Relaxed point defects in AlIn6As7 (Cm)

Each is one defect in a periodic cell, named by the atoms that it adds and removes. Nearby atoms may have rearranged, and its site needn't be the most stable one. Unless it was free, the lattice is the bulk crystal's, which may come from another functional.

One As vacancy (Al4As27In24, charge -3), relaxed in r2SCAN+rVV10:
55
Lattice="-5.3709 2.1273 -9.6638 3.9065 -4.2546 -9.6647 -9.2774 -10.6366 0.0009" pbc="T T T"
As -2.418 -2.163 -17.068
In -3.975 -4.283 -16.621
As -8.31 -10.689 -15.493
In -9.191 -8.173 -15.338
In -0.531 -2.15 -15.195
As -4.993 -8.327 -14.193
As -4.954 -4.399 -14.171
In -6.243 -10.623 -13.86
In -6.995 -6.327 -13.936
As -10.594 -8.465 -12.903
As -1.474 -6.382 -12.714
As -1.494 -2.151 -12.732
In -2.984 -8.549 -12.467
In -12.12 -10.549 -12.389
In -3.032 -4.288 -12.365
As -7.195 -10.643 -11.366
As 2.075 -4.28 -11.312
As -7.203 -2.145 -11.324
As -7.252 -6.318 -11.235
In -8.71 -12.763 -11.065
In -8.715 -8.489 -11.045
In 0.528 -6.426 -10.963
In -8.86 -4.231 -10.963
As -4.117 -8.508 -10.054
As -4.03 -12.761 -10
As -4.053 0.006 -9.993
As -4.082 -4.26 -9.932
Al -5.381 -10.633 -9.69
Al -14.616 -8.504 -9.674
Al -5.371 -2.137 -9.66
Al -5.417 -6.403 -9.618
As -0.495 -2.118 -8.658
As -9.761 -8.518 -8.629
As -0.669 -6.535 -8.601
As -9.941 -4.102 -8.533
In -11.248 -6.376 -8.267
In -1.964 -4.276 -8.28
In -2.004 0.001 -8.286
In -2.542 -8.51 -7.849
As -6.325 -2.133 -7.387
As -6.121 -10.632 -7.34
As -6.126 -6.373 -7.252
In -7.695 -12.702 -6.999
In -7.652 -8.516 -6.999
In -7.819 -4.317 -6.941
As -2.906 -4.206 -5.827
As -2.931 -0.015 -5.82
In -3.763 -6.736 -5.663
In -4.445 -2.138 -5.519
As -8.67 -8.511 -4.536
As 0.602 -2.115 -4.539
In -0.871 -4.268 -4.156
In -10.171 -10.631 -4.131
As -5.257 -6.369 -3.296
In -6.724 -8.496 -2.724

One As vacancy (Al4As27In24, charge +1), relaxed in r2SCAN+rVV10:
55
Lattice="-5.3709 2.1273 -9.6638 3.9065 -4.2546 -9.6647 -9.2774 -10.6366 0.0009" pbc="T T T"
As -2.397 -2.142 -17.086
In -3.886 -4.279 -16.692
As -8.371 -10.505 -15.516
In -9.573 -8.12 -15.403
In -9.816 -12.719 -15.21
As -4.789 -8.595 -14.206
As -4.826 -4.221 -14.223
In -6.364 -10.69 -13.837
In -5.978 -6.407 -13.494
As -10.637 -8.411 -12.911
As -1.447 -6.376 -12.737
As -1.449 -2.105 -12.744
In -12.147 -10.569 -12.444
In -2.864 -8.541 -12.371
In -2.924 -4.243 -12.352
As -7.218 -10.637 -11.347
As 2.039 -4.297 -11.296
As -7.198 -2.12 -11.295
As -7.264 -6.352 -11.227
In -8.754 -8.534 -11.067
In -8.713 -12.783 -11.037
In 0.502 -6.429 -10.959
In -8.78 -4.184 -10.958
As -4.08 -12.764 -9.985
As -4.035 -8.542 -9.973
As -4.051 -4.259 -9.965
As -4.038 0.027 -10.042
Al -5.37 -10.637 -9.722
Al -5.328 -6.407 -9.678
Al -5.313 -2.119 -9.704
As -9.846 -8.518 -8.678
As -0.657 -6.517 -8.554
As -0.508 -2.11 -8.643
As -9.858 -4.209 -8.531
In -11.302 -6.395 -8.281
In -1.961 -4.266 -8.301
In -2.042 -0.018 -8.304
In -2.289 -8.583 -7.906
As -6.251 -10.61 -7.431
As -6.299 -6.44 -7.405
As -6.247 -2.112 -7.417
In -7.733 -12.755 -6.977
In -7.825 -8.565 -7.01
In -7.727 -4.228 -6.991
As -2.923 -4.305 -5.85
As -2.948 0.027 -5.838
In -4.397 -6.478 -5.601
In -4.404 -2.14 -5.529
As -8.755 -8.527 -4.544
As 0.549 -2.122 -4.549
In -0.951 -4.233 -4.113
In -0.957 -0.023 -4.123
As -5.311 -6.455 -3.123
In -6.862 -8.54 -2.699
Al -9.264 -10.646 -0.028

One As vacancy (Al4As27In24, charge -1), relaxed in r2SCAN+rVV10:
55
Lattice="-5.3709 2.1273 -9.6638 3.9065 -4.2546 -9.6647 -9.2774 -10.6366 0.0009" pbc="T T T"
As -6.095 -8.263 -18.198
As -2.393 -2.136 -17.039
In -3.949 -4.26 -16.617
As -8.288 -10.625 -15.409
In -0.525 -2.122 -15.161
In -9.279 -8.215 -14.927
As -4.858 -8.515 -14.198
As -5.084 -4.512 -14.236
In -6.829 -6.701 -13.928
In -6.223 -10.714 -13.779
As -1.454 -6.384 -12.762
As -10.69 -8.526 -12.681
As -1.525 -2.213 -12.72
In -2.849 -8.589 -12.491
In -3.097 -4.355 -12.422
In -2.917 -0.02 -12.364
As -7.215 -2.139 -11.35
As -7.177 -10.637 -11.286
As -7.31 -6.314 -11.304
As 2.098 -4.247 -11.308
In 0.57 -6.383 -11.05
In -8.723 -12.763 -11.046
In -8.881 -4.19 -10.998
In -8.716 -8.508 -10.931
As -4.054 -8.504 -10.099
As -4.068 -4.245 -9.97
As -4.064 -0.002 -9.968
As -4.026 -12.754 -9.941
Al -5.396 -6.392 -9.767
Al -14.611 -8.507 -9.652
Al -5.381 -2.134 -9.687
Al -5.312 -10.617 -9.636
As -0.562 -6.361 -8.681
As -0.42 -2.023 -8.611
As -9.794 -8.475 -8.548
In -1.926 -4.164 -8.321
In -2.017 0.029 -8.268
In -11.26 -6.309 -8.208
In -2.386 -8.202 -8.003
As -6.312 -6.354 -7.477
As -6.322 -2.109 -7.412
As -5.975 -10.535 -7.241
In -7.682 -8.542 -6.959
In -7.846 -4.236 -6.999
In -7.599 -12.651 -6.934
In -4.105 -6.648 -5.984
As -2.932 -4.257 -5.891
As -2.935 0 -5.806
In -4.438 -2.145 -5.562
As -8.662 -8.577 -4.503
As 0.568 -2.181 -4.543
In -0.928 -4.34 -4.185
In -10.178 -10.683 -4.124
As -5.224 -6.469 -3.379
In -6.765 -8.504 -2.667

One As vacancy (Al4As27In24, charge +2, atomic moments summing to 0.4 μB), relaxed in r2SCAN+rVV10:
55
Lattice="-5.3709 2.1273 -9.6638 3.9065 -4.2546 -9.6647 -9.2774 -10.6366 0.0009" pbc="T T T"
As -2.38 -2.126 -17.072
In -3.85 -4.264 -16.68
As -8.276 -10.624 -15.516
In -9.9 -8.637 -15.22
In -0.531 -2.13 -15.196
As -4.801 -8.575 -14.236
As -4.822 -4.202 -14.233
In -6.31 -10.68 -13.779
In -5.979 -6.387 -13.531
As -10.69 -8.453 -12.743
As -1.452 -6.367 -12.734
As -1.449 -2.108 -12.741
In -12.193 -10.619 -12.38
In -2.891 -8.516 -12.39
In -2.931 -4.239 -12.361
As -7.198 -10.655 -11.32
As -7.252 -6.354 -11.262
As 2.065 -4.273 -11.305
As -7.196 -2.105 -11.298
In -8.717 -12.789 -11.04
In -8.695 -8.545 -11.024
In 0.535 -6.393 -11.003
In -8.744 -4.186 -10.993
As -4.077 -12.772 -9.979
As -4.076 -8.526 -10.001
As -4.069 -4.25 -9.981
As -4.061 0.016 -9.998
Al -5.344 -10.658 -9.707
Al -5.336 -6.38 -9.688
Al -5.329 -2.119 -9.69
Al -5.358 2.115 -9.681
As -9.827 -8.517 -8.667
As -0.522 -2.103 -8.66
As -0.572 -6.394 -8.6
As -9.826 -4.243 -8.579
In -2.084 -8.508 -8.254
In -11.295 -6.4 -8.322
In -2.001 -4.23 -8.324
In -2.036 -0.009 -8.302
As -6.312 -10.611 -7.447
As -6.302 -6.433 -7.415
As -6.249 -2.112 -7.407
In -7.776 -12.784 -6.985
In -7.833 -8.534 -6.975
In -7.721 -4.226 -7.012
As -2.891 -4.24 -5.849
As -2.923 0.016 -5.836
In -4.497 -6.248 -5.558
In -4.411 -2.111 -5.518
As -8.75 -8.532 -4.531
As 0.564 -2.116 -4.54
In -0.93 -4.219 -4.098
In -0.945 -0.029 -4.116
As -5.33 -6.431 -3.093
In -6.877 -8.517 -2.699

One As vacancy (Al4As27In24, charge -2, atomic moments summing to 0.5 μB), relaxed in r2SCAN+rVV10:
55
Lattice="-5.3709 2.1273 -9.6638 3.9065 -4.2546 -9.6647 -9.2774 -10.6366 0.0009" pbc="T T T"
As -6.057 -8.318 -18.188
As -2.4 -2.15 -17.054
In -3.955 -4.272 -16.618
As -8.296 -10.644 -15.457
In -9.263 -8.18 -15.155
In -0.52 -2.133 -15.179
As -4.944 -8.386 -14.182
As -5.004 -4.44 -14.199
In -6.944 -6.466 -13.938
In -6.228 -10.649 -13.82
As -10.644 -8.496 -12.805
As -1.457 -6.385 -12.736
As -1.505 -2.18 -12.728
In -2.92 -8.566 -12.483
In -12.159 -10.605 -12.378
In -3.054 -4.321 -12.391
As -7.192 -10.638 -11.331
As -7.281 -6.313 -11.252
As 2.086 -4.265 -11.311
As -7.205 -2.145 -11.334
In -8.714 -12.764 -11.058
In -8.72 -8.497 -10.996
In 0.554 -6.409 -11.004
In -8.869 -4.212 -10.971
As -4.09 -8.509 -10.082
As -4.033 -12.757 -9.978
As -4.06 0 -9.982
As -4.071 -4.255 -9.949
Al -5.353 -10.626 -9.67
Al -14.614 -8.507 -9.666
Al -5.407 -6.398 -9.679
Al -5.374 -2.139 -9.67
As -9.785 -8.496 -8.595
As -0.613 -6.457 -8.64
As -0.464 -2.079 -8.639
In -1.947 -4.231 -8.298
In -2.01 0.011 -8.278
In -11.261 -6.343 -8.245
In -2.456 -8.368 -7.939
As -6.321 -2.125 -7.395
As -6.072 -10.587 -7.307
As -6.194 -6.365 -7.338
In -7.655 -12.685 -6.972
In -7.674 -8.518 -6.987
In -7.827 -4.281 -6.95
As -2.914 -4.255 -5.852
In -3.906 -6.745 -5.804
As -2.935 -0.013 -5.814
In -4.436 -2.158 -5.539
As -8.67 -8.532 -4.526
As 0.583 -2.139 -4.542
In -0.893 -4.297 -4.167
In -10.175 -10.648 -4.13
As -5.235 -6.422 -3.332
In -6.747 -8.501 -2.701

One As vacancy (Al4As27In24, charge -4, atomic moments summing to 0.5 μB), relaxed in r2SCAN+rVV10:
55
Lattice="-5.3709 2.1273 -9.6638 3.9065 -4.2546 -9.6647 -9.2774 -10.6366 0.0009" pbc="T T T"
As -2.396 -2.156 -17.059
In -3.95 -4.27 -16.622
As -8.352 -10.565 -15.476
In -9.284 -7.997 -15.311
In -9.758 -12.735 -15.202
As -4.924 -8.351 -14.175
As -4.912 -4.371 -14.172
In -6.916 -6.341 -14.074
In -6.25 -10.603 -13.879
As -10.637 -8.478 -12.866
As -1.465 -6.379 -12.721
As -1.468 -2.137 -12.74
In -12.142 -10.565 -12.37
In -2.963 -8.558 -12.4
In -3.004 -4.268 -12.364
As -7.193 -10.63 -11.372
As -7.195 -6.353 -11.332
As 2.092 -4.263 -11.328
As -7.201 -2.145 -11.331
In -8.705 -12.752 -11.052
In -8.719 -8.473 -11.049
In 0.543 -6.407 -10.983
In -8.797 -4.281 -10.969
As -4.048 -12.756 -9.98
As -4.092 -8.503 -9.997
As -4.071 -0.003 -9.977
As -4.092 -4.269 -9.94
Al -5.388 -10.619 -9.686
Al -14.62 -8.501 -9.669
Al -5.382 -2.146 -9.656
Al -5.432 -6.419 -9.647
As -0.531 -2.148 -8.653
As -9.78 -8.507 -8.629
As -0.625 -6.51 -8.621
As -9.906 -4.122 -8.576
In -2.004 -4.307 -8.251
In -2.003 0 -8.287
In -11.261 -6.353 -8.243
In -2.427 -8.507 -7.807
As -6.163 -10.648 -7.355
As -6.323 -2.138 -7.38
As -6.167 -6.368 -7.306
In -7.721 -12.718 -7.01
In -7.663 -8.515 -7.014
In -7.823 -4.326 -6.947
As -2.978 -4.324 -5.807
As -2.933 -0.01 -5.819
In -3.905 -6.904 -5.629
In -4.415 -2.171 -5.528
As -8.658 -8.492 -4.539
As 0.585 -2.128 -4.542
In -0.905 -4.281 -4.177
In -10.152 -10.614 -4.148
As -5.269 -6.364 -3.213
In -6.733 -8.489 -2.687

One Al vacancy (Al3As28In24, charge -3), relaxed in r2SCAN+rVV10:
55
Lattice="-5.3709 2.1273 -9.6638 3.9065 -4.2546 -9.6647 -9.2774 -10.6366 0.0009" pbc="T T T"
As -2.409 -2.139 -17.077
In -3.791 -4.398 -16.629
As -8.312 -10.641 -15.493
In -9.785 -8.493 -15.207
In -0.561 -2.142 -15.172
As -4.809 -8.508 -14.21
As -4.809 -4.209 -14.194
In -6.284 -10.632 -13.794
In -6.259 -6.355 -13.788
As -10.727 -8.504 -12.748
As -1.424 -6.359 -12.733
As -1.525 -2.117 -12.71
In -2.912 -8.487 -12.362
In -2.997 -4.312 -12.237
In -3 0.039 -12.248
As -7.216 -10.649 -11.316
As -7.179 -6.371 -11.307
As 2.069 -4.261 -11.296
In 0.629 -6.522 -11.06
In -8.631 -4.141 -11.072
As -6.973 -2.131 -11.15
In -8.706 -8.487 -11.041
In 0.515 -2.157 -11.027
As -4.071 -12.728 -9.966
As -4.059 -8.551 -9.969
As -4.209 -4.2 -9.939
As -4.211 -0.038 -9.943
Al -5.362 -10.64 -9.672
Al -14.572 -8.516 -9.681
Al -5.262 -6.383 -9.696
As -9.764 -4.255 -8.659
As -9.803 -8.516 -8.643
As -0.476 -6.369 -8.644
As -0.607 -2.125 -8.642
In -2.108 -4.327 -8.383
In -2.134 0.034 -8.355
In -1.967 -8.5 -8.309
In -11.269 -6.368 -8.296
As -6.161 -2.126 -7.658
As -6.315 -10.66 -7.398
As -6.288 -6.374 -7.424
In -7.761 -8.496 -6.982
In -7.68 -4.138 -6.994
In 1.445 -2.168 -6.984
As -2.931 -4.21 -5.862
As -2.918 -8.488 -5.839
As -2.963 -0.006 -5.83
In -4.412 -6.343 -5.551
In -4.551 -2.139 -5.591
As -8.733 -8.522 -4.529
As 0.533 -2.148 -4.517
In -0.951 -0.028 -4.121
In -1.019 -4.268 -4.036
As -5.343 -6.374 -3.073
In -6.829 -8.497 -2.691

One Al vacancy (Al3As28In24, charge -2, atomic moments summing to 0.6 μB), loosely relaxed in r2SCAN+rVV10:
55
Lattice="-5.3709 2.1273 -9.6638 3.9065 -4.2546 -9.6647 -9.2774 -10.6366 0.0009" pbc="T T T"
As -2.392 -2.118 -17.078
In -3.783 -4.352 -16.697
As -8.311 -10.635 -15.493
In -9.796 -8.504 -15.194
In -0.547 -2.136 -15.176
As -4.79 -8.5 -14.23
As -4.8 -4.231 -14.24
In -6.281 -10.624 -13.805
In -6.259 -6.37 -13.794
As -10.743 -8.509 -12.733
As -1.437 -6.355 -12.711
As -1.502 -2.088 -12.708
In -2.917 -8.501 -12.366
In -2.995 -4.24 -12.297
In -3.017 0.035 -12.241
As -7.207 -10.64 -11.326
As -7.196 -6.382 -11.324
As 2.081 -4.252 -11.298
In 0.66 -6.499 -11.066
In -8.619 -4.146 -11.069
As -6.918 -2.15 -11.115
In -8.747 -12.783 -11.023
In -8.721 -8.499 -11.035
As -4.065 -12.729 -9.966
As -4.061 -8.54 -9.971
As -4.183 -4.244 -9.927
As -4.247 -0.081 -9.926
Al -5.371 -10.64 -9.67
Al -14.567 -8.518 -9.684
Al -5.334 -6.413 -9.678
As -0.508 -6.379 -8.673
As -9.766 -4.256 -8.67
As -9.826 -8.525 -8.645
As -0.59 -2.1 -8.641
In -1.983 -8.522 -8.3
In -11.272 -6.368 -8.295
In -2.083 -4.262 -8.316
In -2.154 0.027 -8.344
As -6.136 -2.151 -7.714
As -6.314 -10.656 -7.392
As -6.307 -6.4 -7.402
In -7.791 -8.518 -6.977
In -7.681 -4.165 -7.023
In 1.45 -2.155 -6.974
As -2.921 -8.502 -5.832
As -2.947 -4.215 -5.813
As -2.96 -0.007 -5.817
In -4.417 -6.367 -5.55
In -4.557 -2.119 -5.599
As -8.732 -8.513 -4.52
As 0.535 -2.142 -4.513
In -0.944 -0.017 -4.119
In -0.997 -4.261 -4.027
As -5.327 -6.369 -3.069
In -6.824 -8.49 -2.687

One In vacancy (Al4As28In23, charge -3), loosely relaxed in r2SCAN+rVV10:
55
Lattice="-5.3709 2.1273 -9.6638 3.9065 -4.2546 -9.6647 -9.2774 -10.6366 0.0009" pbc="T T T"
As -2.403 -2.099 -17.05
In -3.864 -4.26 -16.646
As -8.3 -10.589 -15.485
In -9.901 -8.506 -15.28
In -9.764 -12.74 -15.198
As -4.812 -8.539 -14.23
As -4.828 -4.269 -14.189
In -6.214 -10.775 -13.813
In -6.303 -6.432 -13.785
As -10.729 -8.449 -12.719
As -1.455 -6.379 -12.738
As -1.451 -2.099 -12.723
In -12.218 -10.583 -12.378
In -2.947 -8.54 -12.36
In -2.932 -4.24 -12.343
As -7.161 -10.611 -11.325
As -7.186 -6.412 -11.297
As 2.1 -4.238 -11.35
As -7.19 -2.141 -11.318
In -8.69 -12.731 -11.009
In 0.584 -6.374 -11.048
In -8.731 -4.296 -11.023
In -8.782 -8.526 -10.889
As -4.071 -12.764 -9.955
As -4.077 -8.517 -9.966
As -4.06 0.014 -9.961
As -4.085 -4.264 -9.95
Al -14.639 -8.501 -9.662
Al -5.344 -2.121 -9.657
Al -5.4 -6.407 -9.554
Al -5.399 -10.658 -9.537
As -0.535 -6.388 -8.657
As -9.813 -4.29 -8.625
As -0.528 -2.094 -8.626
As -9.505 -8.508 -8.362
In -11.209 -10.493 -8.32
In -2.028 -8.549 -8.274
In -11.232 -6.539 -8.307
In -2.003 -4.232 -8.284
As -6.487 -10.293 -7.363
As -6.491 -6.73 -7.38
As -6.31 -2.165 -7.391
In -7.674 -12.606 -7.017
In -7.69 -4.43 -7.018
As -2.951 -8.501 -5.81
As -2.962 -4.283 -5.825
As -2.906 0.019 -5.837
In -4.549 -6.408 -5.632
In -4.398 -2.108 -5.546
As -8.575 -8.498 -4.903
As 0.545 -2.099 -4.566
In -10.098 -10.492 -4.168
In -0.913 -4.24 -4.148
As -5.366 -6.405 -3.085
In -6.998 -8.505 -2.784

One In vacancy (Al4As28In23, charge -2, atomic moments summing to 0.6 μB), relaxed in r2SCAN+rVV10:
55
Lattice="-5.3709 2.1273 -9.6638 3.9065 -4.2546 -9.6647 -9.2774 -10.6366 0.0009" pbc="T T T"
As -2.396 -2.109 -17.052
In -3.868 -4.27 -16.648
As -8.299 -10.598 -15.512
In -9.769 -12.747 -15.192
In -9.856 -8.468 -15.192
As -4.808 -8.539 -14.233
As -4.825 -4.267 -14.19
In -6.218 -10.75 -13.843
In -6.295 -6.427 -13.78
As -10.743 -8.441 -12.686
As -1.453 -6.375 -12.734
As -1.449 -2.095 -12.722
In -12.22 -10.59 -12.371
In -2.935 -8.537 -12.368
In -2.932 -4.24 -12.343
As -7.184 -10.602 -11.361
As -7.187 -6.415 -11.296
As 2.095 -4.242 -11.344
As -7.194 -2.145 -11.316
In -8.688 -12.74 -11.018
In 0.582 -6.381 -11.041
In -8.727 -4.297 -11.029
In -8.786 -8.511 -10.88
As -4.07 -8.487 -9.974
As -4.084 -4.25 -9.956
As -4.072 0.021 -9.962
As -4.072 -12.739 -9.929
Al -5.361 -14.874 -9.669
Al -5.348 -2.118 -9.655
Al -5.394 -10.598 -9.645
Al -5.396 -6.381 -9.557
As -0.543 -6.392 -8.652
As -9.799 -4.292 -8.623
As -0.551 -2.091 -8.644
As -9.506 -8.53 -8.355
In -11.224 -10.493 -8.328
In -2.024 -8.554 -8.273
In -11.212 -6.519 -8.32
In -2.014 -4.241 -8.281
As -6.387 -10.472 -7.373
As -6.469 -6.711 -7.385
As -6.307 -2.163 -7.39
In -7.753 -12.689 -6.996
In -7.678 -4.425 -7.018
As -2.945 -8.478 -5.807
As -2.958 -4.272 -5.821
As -2.907 0.02 -5.844
In -4.551 -6.384 -5.631
In -4.402 -2.106 -5.541
As -8.584 -8.52 -4.879
As 0.529 -2.097 -4.544
In -10.118 -10.5 -4.161
In -0.921 -4.249 -4.141
As -5.366 -6.411 -3.084
In -7.008 -8.485 -2.779

One interstitial As atom (Al4As29In24, charge +1), loosely relaxed in r2SCAN+rVV10:
57
Lattice="-5.3709 2.1273 -9.6638 3.9065 -4.2546 -9.6647 -9.2774 -10.6366 0.0009" pbc="T T T"
As -2.356 -2.097 -17.116
In -3.664 -4.31 -16.644
As -8.303 -10.617 -15.481
In -9.815 -12.728 -15.189
In -9.748 -8.464 -15.244
As -4.735 -4.307 -14.227
As -4.82 -8.559 -14.097
In -6.248 -6.41 -13.778
In -6.334 -10.656 -13.741
As -10.647 -8.362 -12.792
As -1.506 -2.034 -12.734
In -12.143 -10.455 -12.561
As -1.506 -6.31 -12.487
In -2.907 -8.519 -12.292
In -2.987 -4.142 -12.298
As -7.216 -2.115 -11.492
As 2.06 -4.165 -11.371
As -7.225 -10.617 -11.28
As -7.154 -6.403 -11.294
In -8.769 -12.719 -11.043
In -8.729 -8.497 -11.003
In 0.63 -6.324 -11.023
In -8.654 -4.296 -10.966
As -3.947 0.492 -10.186
Al -5.398 -1.401 -10.146
As -4.038 -12.617 -9.978
As -4.045 -8.56 -9.92
As -3.897 -4.63 -9.842
Al -5.386 -14.632 -9.745
Al -5.378 -10.603 -9.648
Al -5.4 -6.553 -9.586
As -0.581 -2.161 -8.674
As -9.838 -8.573 -8.625
As -0.321 -6.57 -8.615
As -9.796 -4.318 -8.621
As -4.347 -2.654 -8.461
In -1.98 -8.568 -8.268
In -11.301 -6.445 -8.276
In -2.118 -0.058 -8.304
In -1.759 -4.467 -8.231
As -6.297 -10.656 -7.385
As -6.272 -6.486 -7.31
In -7.803 -12.771 -7.035
In -7.813 -8.574 -6.951
As -6.305 -2.378 -7.02
In -7.868 -4.486 -6.881
As -2.869 -8.478 -5.823
As -2.892 -4.237 -5.837
As -3.016 0.002 -5.827
In -4.356 -6.368 -5.481
In -4.39 -2.155 -5.207
As 0.531 -2.089 -4.6
As -8.737 -8.492 -4.508
In -0.834 -4.293 -4.258
In -10.231 -10.608 -4.186
As -5.285 -6.333 -3.026
In -6.829 -8.436 -2.702

One interstitial As atom (Al4As29In24, charge -1), loosely relaxed in r2SCAN+rVV10:
57
Lattice="-5.3709 2.1273 -9.6638 3.9065 -4.2546 -9.6647 -9.2774 -10.6366 0.0009" pbc="T T T"
As -2.356 -2.082 -17.056
In -3.853 -4.175 -16.611
As -8.288 -10.598 -15.524
In -9.784 -8.464 -15.256
In -9.773 -12.722 -15.193
As -4.885 -8.459 -14.314
As -4.801 -4.213 -14.163
In -6.254 -10.646 -13.86
In -6.288 -6.321 -13.73
As -1.337 -6.268 -12.924
As -10.68 -8.494 -12.767
In -2.815 -8.481 -12.764
As -1.466 -2.133 -12.749
In -12.175 -10.614 -12.371
In -2.952 -4.285 -12.297
As -7.189 -10.673 -11.394
As -7.154 -6.378 -11.276
As 2.077 -4.257 -11.328
As -7.22 -2.079 -11.3
In -8.72 -12.772 -11.075
In -8.654 -8.514 -11.068
In -8.681 -4.247 -11.07
In 0.501 -6.366 -11.041
As -3.24 -7.377 -10.528
As -4.045 -12.837 -10.012
As -4.045 0.074 -9.987
As -4.134 -4.084 -9.94
Al -5.29 -6.329 -9.682
Al -5.361 -1.995 -9.673
Al -5.466 -10.873 -9.65
As -4.663 -8.758 -8.96
As -9.743 -8.473 -8.692
As -9.84 -4.236 -8.733
As -0.545 -2.128 -8.686
As -0.494 -6.351 -8.6
In -11.232 -10.592 -8.35
In -2.03 -8.514 -8.311
In -11.28 -6.386 -8.32
In -2.043 -4.254 -8.327
As -6.306 -6.247 -7.406
As -6.298 -2.039 -7.415
As -6.4 -10.763 -7.339
In -7.679 -8.479 -7.051
In -7.812 -4.164 -7.055
In 1.392 -2.203 -6.919
As -2.919 -4.223 -5.85
As -2.847 0.105 -5.9
As -2.872 -8.472 -5.796
In -4.316 -2.026 -5.68
In -4.41 -6.373 -5.585
As -8.677 -8.499 -4.592
As 0.516 -2.134 -4.471
In -10.176 -10.606 -4.132
In -0.954 -4.257 -4.1
As -5.313 -6.401 -3.122
In -6.821 -8.517 -2.735
Al -9.271 -10.636 -0.017

One interstitial As atom (Al4As29In24, charge -3), loosely relaxed in r2SCAN+rVV10:
57
Lattice="-5.3709 2.1273 -9.6638 3.9065 -4.2546 -9.6647 -9.2774 -10.6366 0.0009" pbc="T T T"
As -2.315 -2.088 -17.006
In -3.773 -4.194 -16.432
As -8.24 -10.621 -15.461
In -9.726 -12.767 -15.15
In -9.777 -8.506 -15.217
As -4.74 -8.472 -14.193
As -4.826 -4.255 -14.06
In -6.325 -6.395 -13.878
In -6.195 -10.612 -13.778
As -1.318 -6.32 -13.127
As -10.682 -8.493 -12.726
As -1.539 -2.237 -12.749
In -12.162 -10.654 -12.361
In -2.975 -8.391 -12.172
In -3.027 -4.405 -12.141
As -7.263 -10.751 -11.356
As -7.075 -6.375 -11.335
As 2.067 -4.282 -11.315
As -7.316 -2.022 -11.313
In -8.597 -8.493 -11.069
In 0.359 -6.341 -11.096
In 0.482 -2.197 -11.086
In -8.642 -4.276 -10.99
As -2.768 -6.44 -10.375
As -4.048 -12.874 -9.951
As -4.041 0.108 -9.979
As -4.44 -8.967 -9.883
As -4.38 -3.861 -9.848
Al -5.117 -6.44 -9.74
Al -5.372 2.12 -9.656
Al -5.562 -10.99 -9.582
Al -5.528 -1.821 -9.643
As -9.722 -8.463 -8.696
As -0.576 -2.218 -8.68
As -9.81 -4.17 -8.629
In -2.169 -8.416 -8.487
As -0.303 -6.381 -8.497
In -2.122 -4.397 -8.499
In -11.186 -10.619 -8.38
In -11.243 -6.348 -8.281
As -6.213 -6.35 -7.469
As -6.406 -10.786 -7.297
As -6.248 -2.016 -7.33
In -7.673 -8.494 -7.025
In -7.698 -4.2 -7.014
In 1.374 -2.241 -6.908
As -2.973 -8.468 -5.912
As -2.802 -4.348 -5.949
As -2.778 0.083 -5.925
In -4.141 -2.145 -5.754
In -4.453 -6.33 -5.479
As -8.64 -8.495 -4.548
As 0.508 -2.165 -4.449
In -10.152 -10.606 -4.104
In -0.973 -4.299 -4.063
As -5.348 -6.282 -2.991
In -6.782 -8.461 -2.671

One interstitial As atom (Al4As29In24, charge +2, atomic moments summing to 0.5 μB), loosely relaxed in r2SCAN+rVV10:
57
Lattice="-5.3709 2.1273 -9.6638 3.9065 -4.2546 -9.6647 -9.2774 -10.6366 0.0009" pbc="T T T"
As -2.354 -2.144 -17.086
In -3.874 -4.23 -16.66
As -8.3 -10.612 -15.494
In -9.772 -12.735 -15.213
In -9.783 -8.506 -15.181
As -4.825 -8.496 -14.197
As -4.789 -4.298 -14.211
In -6.298 -10.614 -13.799
In -6.3 -6.397 -13.787
As -1.45 -2.16 -12.762
As -10.739 -8.463 -12.736
As -1.471 -6.384 -12.704
In -2.966 -8.501 -12.351
In -2.94 -4.272 -12.35
In -12.072 -10.636 -12.219
As -7.192 -10.595 -11.319
As -7.205 -6.379 -11.326
As 2.096 -4.287 -11.303
In -8.627 -12.762 -11.206
As -7.226 -2.125 -11.248
In -8.727 -8.491 -11.037
In 0.544 -6.384 -11.04
In -8.719 -4.278 -11.014
As -4.083 -12.734 -9.972
As -4.091 -8.493 -9.975
As -4.142 -4.247 -10.009
As -4.103 0.008 -9.96
Al -5.352 -10.619 -9.682
Al -5.382 -6.399 -9.679
Al -5.369 -2.119 -9.641
As -9.822 -8.463 -8.659
As -0.526 -6.418 -8.652
As -0.525 -2.09 -8.737
As -9.826 -4.243 -8.65
In -2.075 -4.373 -8.418
In -11.32 -10.56 -8.3
In -2.049 -8.528 -8.305
In -11.317 -6.355 -8.292
As -6.256 -10.53 -7.403
As -6.321 -6.341 -7.413
As -6.32 -2.111 -7.391
In -7.59 -12.716 -7.058
In -7.813 -8.464 -6.981
In -7.811 -4.233 -6.977
As -1.177 -2.521 -6.284
As -2.918 -8.508 -5.833
As -2.993 -4.282 -5.798
As -2.934 0.005 -5.796
In -4.532 -6.52 -5.512
In -4.506 -2.104 -5.5
As -8.712 -8.462 -4.526
As 0.627 -2.114 -4.492
In -10.161 -10.578 -4.09
In -0.882 -4.386 -3.982
As -5.358 -6.343 -3.044
In -6.845 -8.471 -2.678
Al -9.242 -10.604 -0.021
